Relaxed surfaces of Ag2Hg4Ni3F30 (R-3)

Miller indices refer to the conventional cell with roughly a = 4.9 Å, c = 69.6 Å. A slab's termination, or an adsorbate's site, needn't be the most stable one. Unless it was free, the lattice is the bulk crystal's, which may come from another functional.

A (0001) slab (2 Ag, 30 F, 4 Hg and 3 Ni atoms), relaxed in r2SCAN+rVV10:
39
Lattice="4.9488 0 0 -2.4744 4.2858 0 0 0 35.3563" pbc="T T F"
F 0.84 1.58 7.216
F -1.526 2.769 7.216
F 0.687 4.223 7.216
Ag 0 2.857 8.275
F -0.67 1.464 9.449
F 1.542 2.973 9.449
F -0.872 4.135 9.449
Hg 2.474 1.429 10.819
F 0.551 1.34 12.058
F -1.59 3.139 12.058
F 1.039 4.093 12.058
Ni 0 0 13.085
F 1.439 0.184 14.11
F 4.07 1.154 14.11
F 1.915 2.948 14.11
Hg 0 2.857 15.374
F 3.34 0.265 16.653
F 1.034 1.261 16.653
F 3.049 2.76 16.653
Ni 2.474 1.429 17.678
F 1.899 0.097 18.704
F 3.915 1.596 18.704
F 1.609 2.592 18.704
Hg 0 0 19.982
F 0.879 1.703 21.246
F -1.439 2.673 21.246
F 0.56 4.195 21.246
Ni 0 2.857 22.271
F -0.551 1.518 23.298
F 1.436 3.05 23.298
F -0.885 4.004 23.298
Hg 2.474 1.429 24.537
F 0.67 1.393 25.907
F -1.603 3.008 25.907
F 0.932 4.17 25.907
Ag 0 0 27.081
F 1.526 0.088 28.141
F 4.109 1.278 28.141
F 1.788 2.92 28.141

A (0001) slab (4 Ag, 60 F, 8 Hg and 6 Ni atoms), relaxed in r2SCAN+rVV10 with the first 40 atoms held:
78
Lattice="4.9488 0 0 -2.4744 4.2858 0 0 0 58.617" pbc="T T F"
Ni 2.474 1.429 17.678
F 1.896 0.099 18.704
F 3.915 1.593 18.704
F 1.612 2.594 18.704
Hg 0 0 19.988
F 0.881 1.705 21.25
F -1.438 2.67 21.25
F 0.557 4.196 21.25
Ni 0 2.857 22.275
F -0.548 1.517 23.302
F 1.435 3.053 23.302
F -0.887 4.002 23.302
Hg 2.474 1.429 24.536
F 0.693 1.385 25.925
F -1.622 2.993 25.925
F 0.929 4.194 25.925
Ag 0 0 27.098
F 1.532 0.038 28.156
F 4.15 1.308 28.156
F 1.741 2.94 28.156
F 3.273 0.121 30.461
F 0.942 1.391 30.461
F 3.208 2.774 30.461
Ag 2.474 1.429 31.519
F 1.781 0.044 32.692
F 4.02 1.521 32.692
F 1.622 2.721 32.692
Hg 0 0 34.081
F 0.887 1.712 35.315
F -1.435 2.661 35.315
F 0.548 4.198 35.315
Ni 0 2.857 36.342
F -0.557 1.518 37.367
F 1.438 3.044 37.367
F -0.881 4.009 37.367
Hg 2.474 1.429 38.629
F 0.578 1.33 39.913
F -1.612 3.12 39.913
F 1.034 4.122 39.913
Ni 0 0 40.939
F 0.84 1.58 7.216
F -1.526 2.769 7.216
F 0.687 4.223 7.216
Ag 0 2.857 8.275
F -0.67 1.464 9.449
F 1.542 2.973 9.449
F -0.872 4.135 9.449
Hg 2.474 1.429 10.819
F 0.551 1.34 12.058
F -1.59 3.139 12.058
F 1.039 4.093 12.058
Ni 0 0 13.085
F 1.439 0.184 14.11
F 4.07 1.154 14.11
F 1.915 2.948 14.11
Hg 0 2.857 15.374
F 3.34 0.265 16.653
F 1.034 1.261 16.653
F 3.049 2.76 16.653
F 1.44 0.168 41.964
F 4.083 1.164 41.964
F 1.899 2.955 41.964
Hg 0 2.857 43.243
F 3.354 0.275 44.507
F 1.036 1.244 44.507
F 3.034 2.767 44.507
Ni 2.474 1.429 45.532
F 1.923 0.089 46.559
F 3.91 1.621 46.559
F 1.59 2.576 46.559
Hg 0 0 47.798
F 0.872 1.58 49.168
F -1.542 2.741 49.168
F 0.67 4.251 49.168
Ag 0 2.857 50.342
F -0.687 1.491 51.401
F 1.526 2.946 51.401
F -0.84 4.135 51.401
